Relaxed structures from a DFT study of interstitial Ti inside the layer in free-standing monolayer 1T-HfS2

They can include metastable forms and reference structures, such as a clean host or a free molecule. Learned potentials proposed many of the starting structures, and made any amorphous part.

A slab (Hf36S72Ti, charge +1, net moment 3 μB), relaxed in HSE06:
109
Lattice="21.8967 0 0 -10.9484 18.9631 0 0 0 19" pbc="T T F"
Ti 9.126 17.906 7.563
S 1.815 1.045 8.544
S 16.435 1.046 8.543
S 20.074 1.123 8.505
S 14.601 4.213 8.55
S 1.83 7.375 8.549
S 16.42 7.375 8.55
S 9.125 13.708 8.546
S 7.238 16.818 8.508
S 11.013 16.818 8.509
S 5.473 1.051 8.552
S 9.125 1.053 8.552
S 12.776 1.051 8.551
S -0.008 4.214 8.561
S 3.649 4.212 8.55
S 7.3 4.214 8.553
S 10.95 4.214 8.553
S 18.258 4.214 8.561
S -1.824 7.373 8.551
S 5.476 7.374 8.553
S 9.125 7.376 8.553
S 12.773 7.375 8.553
S -3.651 10.534 8.551
S 0.004 10.534 8.551
S 3.653 10.531 8.55
S 7.3 10.538 8.552
S 10.95 10.538 8.553
S 14.597 10.531 8.551
S -5.474 13.695 8.554
S -1.824 13.697 8.552
S 1.827 13.695 8.553
S 5.47 13.704 8.564
S 12.78 13.705 8.566
S -7.303 16.846 8.565
S 3.656 16.846 8.563
S -3.646 16.858 8.551
S -0.001 16.858 8.551
Hf 0.028 0.014 10.005
Hf 3.668 -0.002 9.985
Hf 7.306 0.004 9.99
Hf 10.944 0.004 9.989
Hf 14.583 -0.002 9.985
Hf 18.222 0.014 10.003
Hf -1.823 3.215 10.037
Hf 1.833 3.174 9.983
Hf 5.478 3.162 9.986
Hf 9.125 3.163 9.986
Hf 12.772 3.162 9.986
Hf 16.417 3.175 9.983
Hf -3.659 6.336 9.977
Hf 0.013 6.336 9.977
Hf 3.658 6.323 9.987
Hf 7.303 6.319 9.987
Hf 10.947 6.319 9.988
Hf 14.592 6.323 9.987
Hf -5.471 9.481 9.989
Hf -1.823 9.484 9.98
Hf 1.824 9.481 9.989
Hf 5.476 9.475 9.99
Hf 9.125 9.477 9.988
Hf 12.773 9.474 9.99
Hf -7.288 12.622 9.979
Hf -3.644 12.639 9.983
Hf -0.002 12.639 9.982
Hf 3.642 12.623 9.978
Hf 7.292 12.628 9.986
Hf 10.958 12.628 9.987
Hf -9.071 15.772 10.045
Hf -5.452 15.804 9.979
Hf -1.823 15.8 9.989
Hf 1.807 15.804 9.978
Hf 5.425 15.773 10.043
Hf 9.125 15.773 10.008
S 0.001 2.099 11.421
S 3.644 2.103 11.412
S 7.298 2.107 11.419
S 10.952 2.107 11.418
S 14.605 2.103 11.411
S 18.248 2.099 11.421
S -1.823 5.278 11.431
S 1.823 5.266 11.416
S 5.474 5.265 11.418
S 9.125 5.267 11.42
S 12.776 5.265 11.418
S 16.426 5.266 11.416
S -3.647 8.427 11.418
S 0 8.427 11.418
S 3.651 8.427 11.419
S 7.301 8.429 11.419
S 10.948 8.429 11.42
S 14.599 8.427 11.42
S -5.472 11.588 11.419
S -1.823 11.587 11.416
S 1.825 11.588 11.419
S 5.475 11.59 11.418
S 9.125 11.596 11.414
S 12.775 11.59 11.419
S -7.286 14.742 11.437
S -3.648 14.748 11.419
S 0.002 14.748 11.419
S 3.639 14.743 11.435
S 7.307 14.753 11.424
S 10.943 14.753 11.425
S -9.129 17.915 11.424
S -5.475 17.908 11.418
S -1.823 17.909 11.42
S 1.828 17.907 11.418
S 5.482 17.914 11.423
S 9.125 17.91 11.382

A slab (Hf36S72Ti, charge +1, net moment 1 μB), relaxed in HSE06:
109
Lattice="21.8967 0 0 -10.9484 18.9631 0 0 0 19" pbc="T T F"
S 2.144 1.372 7.683
S 10.833 16.42 7.682
S -7.357 16.89 7.927
S 5.587 1.153 8.013
S 12.744 13.547 8.012
S -5.505 13.662 8.018
S -1.835 13.702 8.049
S -3.636 16.9 8.019
S 9.157 1.094 8.139
S 3.697 4.295 8.127
S -1.845 7.355 8.144
S 1.83 7.384 8.119
S -3.675 10.509 8.101
S -0.01 10.531 8.082
S 3.663 10.528 8.114
S 14.58 10.486 8.137
S 9.078 13.614 8.127
S 1.823 13.707 8.082
S 5.469 13.687 8.119
S 0.01 16.892 8.102
S 3.657 16.884 8.145
S 12.799 1.081 8.205
S -0.067 4.182 8.225
S 7.342 4.242 8.175
S 10.988 4.215 8.229
S 12.792 7.34 8.229
S 16.411 7.338 8.204
S 5.519 7.382 8.155
S 9.156 7.356 8.212
S 7.315 10.493 8.154
S 10.946 10.483 8.174
S 7.293 16.93 8.225
Hf -10.468 18.686 8.226
S 16.494 1.046 8.314
S 14.648 4.185 8.288
S 18.291 4.156 8.314
S 20.294 0.927 8.635
Hf 3.777 0.089 9.274
Hf 12.76 15.646 9.273
Hf -5.476 15.803 9.368
Hf 7.341 0.009 9.522
Hf 1.893 3.284 9.533
Hf -1.831 9.509 9.536
Hf 1.821 9.513 9.532
Hf -3.653 12.65 9.473
Hf 3.62 12.63 9.532
Hf 14.611 12.601 9.521
Hf -0.015 12.651 9.498
Hf 9.052 15.683 9.533
Hf -1.833 15.802 9.474
Hf 1.798 15.795 9.537
Hf 10.95 -0.001 9.588
Hf 5.531 3.218 9.577
Hf 9.15 3.167 9.636
Hf 7.326 6.335 9.638
Hf -3.659 6.358 9.637
Hf 0.02 6.398 9.56
Hf 3.685 6.384 9.576
Hf -5.472 9.481 9.586
Hf 5.473 9.483 9.587
Hf 9.125 9.451 9.638
Hf 12.781 9.455 9.635
Hf 7.262 12.58 9.575
Hf 10.927 12.564 9.577
Hf 5.418 15.748 9.561
Hf 3.613 18.954 9.637
Hf 12.783 3.16 9.694
Hf 10.964 6.313 9.678
Hf 14.604 6.313 9.694
Hf 16.429 3.158 9.765
Hf -1.805 3.301 9.84
Hf 7.189 18.877 9.837
S -9.43 18.087 10.395
Ti 21.376 0.305 10.752
S -7.355 14.822 10.818
S -5.566 17.921 10.819
S 3.633 2.031 10.871
S -1.847 11.624 10.945
S -3.713 14.786 10.868
S -0.042 14.751 10.945
S 11.007 14.802 10.871
S 7.279 2.08 11.012
S 1.865 5.314 10.99
S 5.471 5.268 11.034
S -3.63 8.471 11.03
S 0.005 8.466 10.985
S 3.631 8.462 11.011
S -5.466 11.629 10.962
S 1.795 11.606 10.96
S 5.436 11.588 11.011
S 9.123 11.591 11.033
S 12.787 11.619 11.011
S 3.619 14.726 10.986
S 7.28 14.692 10.99
S -1.856 17.883 10.963
S 1.798 17.872 11.03
S 10.939 2.073 11.071
S 14.595 2.065 11.134
S 9.122 5.256 11.089
S 12.785 5.261 11.122
S 16.458 5.292 11.133
S -1.783 5.392 11.122
S 7.286 8.436 11.058
S 10.958 8.436 11.089
S 14.623 8.453 11.07
S 5.389 17.812 11.122
S 18.308 2.072 11.189
S 0.138 2.437 11.318
S 8.91 17.629 11.315

A slab (Hf36S72Ti, charge +2), relaxed in r2SCAN+rVV10:
109
Lattice="21.7999 0 0 -10.8999 18.8793 0 0 0 19" pbc="T T F"
S 2.141 1.377 7.674
S 10.779 16.339 7.674
S -7.322 16.814 7.902
S 5.565 1.152 8.003
S 12.685 13.484 8.003
S -5.482 13.598 8.006
S -1.823 13.639 8.03
S -3.616 16.828 8.007
S 9.119 1.092 8.135
S 3.682 4.278 8.133
S -1.835 7.317 8.142
S 1.825 7.346 8.117
S 14.514 10.436 8.134
S -3.658 10.458 8.086
S -0.007 10.481 8.077
S 3.652 10.478 8.109
S 1.82 13.646 8.077
S 5.451 13.627 8.117
S 9.036 13.552 8.132
S 0.015 16.819 8.087
S 3.646 16.811 8.143
S 12.747 1.078 8.197
S -0.068 4.158 8.222
S 7.312 4.225 8.172
S 10.939 4.198 8.231
S 5.497 7.348 8.162
S 9.116 7.324 8.214
S 12.734 7.307 8.231
S 16.34 7.302 8.196
S 7.285 10.445 8.162
S 10.897 10.435 8.172
S 7.266 16.86 8.222
Hf -10.415 18.601 8.197
S 16.422 1.045 8.314
S 18.206 4.135 8.313
S 14.583 4.167 8.284
S 20.21 0.918 8.637
Hf 3.751 0.089 9.262
Hf 12.698 15.586 9.262
Hf -5.457 15.737 9.347
Hf 7.304 0.009 9.513
Hf 1.883 3.262 9.531
Hf -1.826 9.466 9.527
Hf 1.814 9.47 9.527
Hf -3.639 12.595 9.459
Hf -0.015 12.595 9.484
Hf 3.606 12.574 9.527
Hf 14.544 12.55 9.513
Hf 9.017 15.618 9.531
Hf -1.827 15.734 9.459
Hf 1.79 15.728 9.528
Hf 10.901 0 9.58
Hf 5.509 3.202 9.576
Hf 9.112 3.152 9.635
Hf -3.645 6.326 9.634
Hf 7.295 6.306 9.645
Hf 0.017 6.368 9.561
Hf 3.669 6.354 9.581
Hf -5.45 9.439 9.579
Hf 5.45 9.44 9.591
Hf 9.086 9.409 9.645
Hf 12.727 9.412 9.634
Hf 7.232 12.525 9.581
Hf 10.882 12.508 9.575
Hf 5.394 15.681 9.561
Hf 3.6 18.873 9.635
Hf 12.729 3.146 9.694
Hf 10.916 6.284 9.682
Hf 14.54 6.283 9.693
Hf 16.358 3.142 9.769
Hf -1.8 3.282 9.837
Hf 7.158 18.797 9.838
S -9.391 18.008 10.384
Ti 21.281 0.3 10.754
S -7.319 14.762 10.802
S -5.543 17.837 10.802
S 3.61 2.014 10.871
S -1.84 11.574 10.929
S -3.699 14.722 10.855
S -0.043 14.686 10.929
S 10.962 14.746 10.871
S 7.245 2.067 11.007
S 5.444 5.241 11.041
S 1.854 5.287 10.988
S -3.614 8.436 11.021
S 0 8.43 10.985
S 3.611 8.427 11.011
S 5.409 11.539 11.011
S 9.084 11.544 11.041
S -5.442 11.581 10.955
S 1.783 11.557 10.956
S 12.733 11.571 11.006
S 7.249 14.631 10.988
S 3.6 14.664 10.985
S -1.851 17.802 10.956
S 1.788 17.791 11.022
S 10.889 2.061 11.072
S 14.527 2.054 11.134
S 9.082 5.231 11.091
S 12.729 5.238 11.128
S 16.385 5.272 11.133
S -1.777 5.367 11.125
S 7.252 8.4 11.068
S 10.911 8.399 11.091
S 14.559 8.419 11.071
S 5.364 17.735 11.126
S 18.221 2.067 11.199
S 0.131 2.423 11.325
S 8.867 17.555 11.326

A slab (Hf36S72Ti, charge +2), relaxed in rev-vdW-DF2:
109
Lattice="21.7761 0 0 -10.888 18.8586 0 0 0 19" pbc="T T F"
S 2.15 1.383 7.647
S 10.765 16.307 7.647
S -7.313 16.795 7.873
S 5.57 1.167 8
S -0.006 10.462 8.05
S 12.663 13.451 7.999
S -5.486 13.573 7.986
S -1.823 13.625 7.998
S 1.825 13.633 8.05
S -3.609 16.823 7.987
S 3.686 4.274 8.139
S -1.84 7.299 8.131
S 1.83 7.328 8.108
S -3.664 10.436 8.071
S 14.486 10.415 8.149
S 3.661 10.459 8.099
S 9.03 13.529 8.138
S 5.457 13.61 8.108
S 0.019 16.814 8.072
S 3.648 16.803 8.131
S 9.112 1.106 8.15
S 12.732 1.091 8.214
S -0.075 4.142 8.218
S 7.31 4.226 8.205
S 5.503 7.334 8.183
S 16.309 7.287 8.213
S 7.288 10.426 8.183
S 10.883 10.415 8.204
S 7.264 16.852 8.219
Hf -10.399 18.577 8.164
S 16.404 1.055 8.326
S 18.176 4.125 8.325
S 10.927 4.2 8.276
S 14.56 4.166 8.32
S 9.11 7.313 8.26
S 12.714 7.295 8.275
S 20.19 0.916 8.631
Hf 3.748 0.09 9.247
Hf 12.684 15.567 9.246
Hf -5.454 15.721 9.326
Hf -3.636 12.583 9.442
Hf -1.828 15.716 9.443
Hf 7.294 0.007 9.528
Hf 1.881 3.256 9.534
Hf -1.826 9.456 9.518
Hf 1.811 9.459 9.517
Hf 14.529 12.539 9.527
Hf -0.015 12.581 9.461
Hf 3.602 12.561 9.517
Hf 9.009 15.601 9.534
Hf 1.786 15.712 9.518
Hf 10.889 0 9.598
Hf 5.505 3.195 9.607
Hf -3.642 6.318 9.649
Hf 3.664 6.346 9.603
Hf 0.015 6.362 9.558
Hf -5.444 9.429 9.597
Hf 5.444 9.429 9.614
Hf 7.224 12.512 9.602
Hf 10.874 12.492 9.606
Hf 5.386 15.665 9.558
Hf 3.596 18.853 9.65
Hf 9.105 3.146 9.684
Hf 12.717 3.142 9.745
Hf 7.287 6.298 9.698
Hf 10.904 6.277 9.749
Hf 14.525 6.274 9.745
Hf 9.077 9.399 9.698
Hf 12.716 9.4 9.683
Hf 16.343 3.137 9.809
Hf -1.799 3.281 9.855
Hf 7.148 18.777 9.856
S -9.395 17.996 10.367
Ti 21.246 0.306 10.748
S -3.693 14.705 10.848
S -7.307 14.756 10.805
S -5.545 17.808 10.806
S 3.595 1.995 10.887
S -1.834 11.564 10.924
S -0.044 14.664 10.924
S 10.958 14.748 10.887
S 1.844 5.276 11.007
S -3.598 8.432 11.041
S 0 8.423 10.99
S 3.594 8.423 11.034
S 1.776 11.547 10.955
S 5.392 11.534 11.034
S -5.425 11.577 10.972
S 12.726 11.573 11.05
S 3.593 14.647 10.99
S 7.242 14.624 11.007
S -1.851 17.768 10.973
S 1.786 17.759 11.042
S 10.874 2.044 11.124
S 7.228 2.051 11.05
S 5.425 5.231 11.088
S -1.766 5.367 11.149
S 7.232 8.397 11.123
S 14.555 8.42 11.124
S 9.071 11.545 11.087
S 14.513 2.039 11.181
S 18.204 2.062 11.235
S 9.066 5.22 11.16
S 12.72 5.229 11.197
S 16.379 5.27 11.181
S 10.9 8.397 11.159
S 5.357 17.705 11.15
S 0.128 2.416 11.352
S 8.86 17.539 11.353

A slab (Hf36S72Ti, charge +1, net moment 1 μB), relaxed in rev-vdW-DF2:
109
Lattice="21.7761 0 0 -10.888 18.8586 0 0 0 19" pbc="T T F"
S 2.153 1.361 7.631
S 10.786 16.311 7.628
S -7.269 16.769 7.838
S 5.574 1.15 7.954
S 12.679 13.456 7.953
S -5.461 13.565 7.97
S -1.808 13.617 8.007
S -3.59 16.806 7.97
S 9.117 1.093 8.109
S 7.297 4.22 8.144
S 3.641 4.251 8.123
S -1.832 7.299 8.143
S 1.807 7.326 8.112
S -3.647 10.435 8.069
S 10.882 10.429 8.144
S 14.5 10.416 8.109
S -0.001 10.46 8.068
S 3.645 10.468 8.1
S 1.829 13.63 8.068
S 5.448 13.632 8.112
S 9.027 13.579 8.122
S 0.028 16.8 8.069
S 3.652 16.796 8.143
S 12.733 1.08 8.186
S -0.098 4.141 8.219
S 10.922 4.197 8.215
S 5.477 7.337 8.15
S 9.099 7.319 8.193
S 12.714 7.301 8.215
S 16.319 7.292 8.186
S 7.273 10.447 8.15
S 7.253 16.874 8.217
Hf -10.449 18.603 8.187
S 16.394 1.054 8.318
S 18.173 4.136 8.319
S 14.556 4.169 8.277
S 20.133 0.952 8.632
Hf 3.747 0.07 9.212
Hf 12.702 15.577 9.212
Hf -5.445 15.716 9.313
Hf -3.629 12.578 9.446
Hf -1.819 15.713 9.446
Hf 7.293 0.008 9.492
Hf 1.811 3.152 9.542
Hf 5.474 3.186 9.542
Hf -1.818 9.446 9.53
Hf 1.821 9.443 9.539
Hf 10.866 12.524 9.541
Hf 14.529 12.538 9.492
Hf -0.003 12.574 9.481
Hf 3.621 12.561 9.539
Hf 1.799 15.711 9.53
Hf 9.065 15.715 9.538
Hf 10.89 0.001 9.574
Hf 9.09 3.15 9.625
Hf -3.641 6.314 9.644
Hf 0.017 6.333 9.588
Hf 3.636 6.299 9.579
Hf 7.266 6.299 9.627
Hf -5.443 9.427 9.575
Hf 5.443 9.43 9.589
Hf 9.066 9.416 9.627
Hf 12.706 9.411 9.625
Hf 7.251 12.56 9.578
Hf 5.413 15.678 9.587
Hf 3.601 18.855 9.643
Hf 12.71 3.147 9.695
Hf 10.891 6.284 9.677
Hf 14.518 6.278 9.696
Hf 16.339 3.14 9.783
Hf -1.807 3.27 9.872
Hf 7.155 18.79 9.87
S -9.336 17.961 10.35
Ti 21.3 0.279 10.722
S -7.295 14.745 10.782
S -3.684 14.7 10.849
S -5.529 17.804 10.782
S 3.613 1.97 10.866
S -1.833 11.561 10.937
S -0.04 14.667 10.936
S 10.988 14.744 10.865
S 7.226 2.059 10.996
S 1.847 5.247 11.001
S 5.435 5.215 11.041
S -3.614 8.436 11.037
S 0.001 8.418 11.007
S 3.61 8.405 11.018
S 1.785 11.542 10.971
S 5.415 11.53 11.017
S 9.089 11.545 11.04
S -5.434 11.573 10.955
S 12.718 11.571 10.996
S 3.599 14.65 11.006
S 7.269 14.636 10.999
S -1.851 17.779 10.955
S 1.776 17.771 11.037
S 10.863 2.059 11.079
S 9.06 5.226 11.092
S 12.702 5.239 11.141
S 7.245 8.39 11.071
S 10.892 8.4 11.092
S 14.536 8.422 11.08
S 14.491 2.057 11.156
S 18.16 2.088 11.243
S 16.352 5.281 11.156
S -1.788 5.376 11.164
S 5.341 17.719 11.162
S 0.098 2.433 11.372
S 8.834 17.559 11.367

A slab (Hf36S72Ti, net moment 2 μB), relaxed in rev-vdW-DF2:
109
Lattice="21.7761 0 0 -10.888 18.8586 0 0 0 19" pbc="T T F"
S 2.155 1.357 7.633
S 10.79 16.316 7.635
S -7.271 16.771 7.854
S 5.571 1.144 7.958
S 12.683 13.463 7.958
S -5.46 13.571 7.973
S -1.811 13.618 8.014
S -3.594 16.802 7.974
S 9.113 1.087 8.096
S 7.292 4.218 8.131
S 3.643 4.251 8.111
S -1.831 7.303 8.129
S 1.805 7.329 8.104
S 5.473 7.338 8.131
S -3.646 10.441 8.068
S 7.27 10.45 8.131
S 10.881 10.435 8.13
S 14.503 10.424 8.095
S -0.002 10.464 8.061
S 3.64 10.471 8.093
S 1.825 13.629 8.062
S 5.443 13.631 8.104
S 9.028 13.578 8.111
S 0.023 16.796 8.068
S 3.648 16.793 8.13
S 12.73 1.076 8.171
S -0.097 4.144 8.211
S 10.92 4.194 8.187
S 9.096 7.321 8.17
S 12.715 7.305 8.187
S 16.321 7.297 8.17
S 7.251 16.871 8.212
Hf -10.441 18.602 8.211
S 16.395 1.05 8.296
S 18.176 4.136 8.296
S 14.555 4.169 8.253
S 20.134 0.949 8.628
Hf 3.754 0.068 9.228
Hf 12.707 15.575 9.228
Hf -5.442 15.714 9.332
Hf 7.296 0.007 9.496
Hf 1.813 3.152 9.536
Hf 5.473 3.187 9.54
Hf -1.816 9.445 9.528
Hf 1.82 9.444 9.536
Hf 10.865 12.525 9.54
Hf 14.53 12.536 9.495
Hf -3.628 12.577 9.453
Hf -0.004 12.575 9.487
Hf 3.619 12.561 9.536
Hf -1.818 15.713 9.453
Hf 1.8 15.709 9.528
Hf 9.063 15.711 9.536
Hf 10.89 0 9.568
Hf 9.088 3.15 9.608
Hf -3.641 6.317 9.63
Hf 0.019 6.332 9.578
Hf 3.635 6.299 9.569
Hf 7.267 6.299 9.607
Hf 10.892 6.284 9.649
Hf -5.443 9.428 9.567
Hf 5.443 9.429 9.575
Hf 9.066 9.415 9.607
Hf 12.704 9.413 9.607
Hf 7.25 12.56 9.569
Hf 5.414 15.676 9.578
Hf 3.597 18.853 9.63
Hf 12.708 3.146 9.672
Hf 14.517 6.281 9.672
Hf 16.334 3.142 9.76
Hf -1.812 3.273 9.86
Hf 7.149 18.792 9.86
S -9.328 17.958 10.374
Ti 21.298 0.279 10.727
S -7.297 14.74 10.802
S -5.525 17.808 10.803
S 3.619 1.98 10.869
S -1.833 11.557 10.947
S -3.68 14.697 10.861
S -0.037 14.667 10.947
S 10.983 14.735 10.869
S 7.234 2.064 10.997
S 5.44 5.219 11.03
S 1.849 5.251 11.001
S -3.616 8.431 11.035
S 0.004 8.415 11.002
S 3.614 8.404 11.014
S 1.789 11.539 10.971
S 5.417 11.527 11.014
S 9.089 11.538 11.03
S -5.434 11.567 10.957
S 12.718 11.563 10.996
S 3.602 14.648 11.002
S 7.265 14.631 11
S -1.845 17.782 10.957
S 1.779 17.775 11.035
S 10.868 2.064 11.063
S 14.491 2.061 11.141
S 9.064 5.228 11.077
S 12.703 5.239 11.115
S 16.349 5.279 11.141
S 7.249 8.387 11.054
S 10.893 8.395 11.076
S 14.534 8.415 11.063
S 18.156 2.09 11.228
S -1.789 5.375 11.152
S 5.34 17.721 11.152
S 0.098 2.437 11.367
S 8.831 17.557 11.363
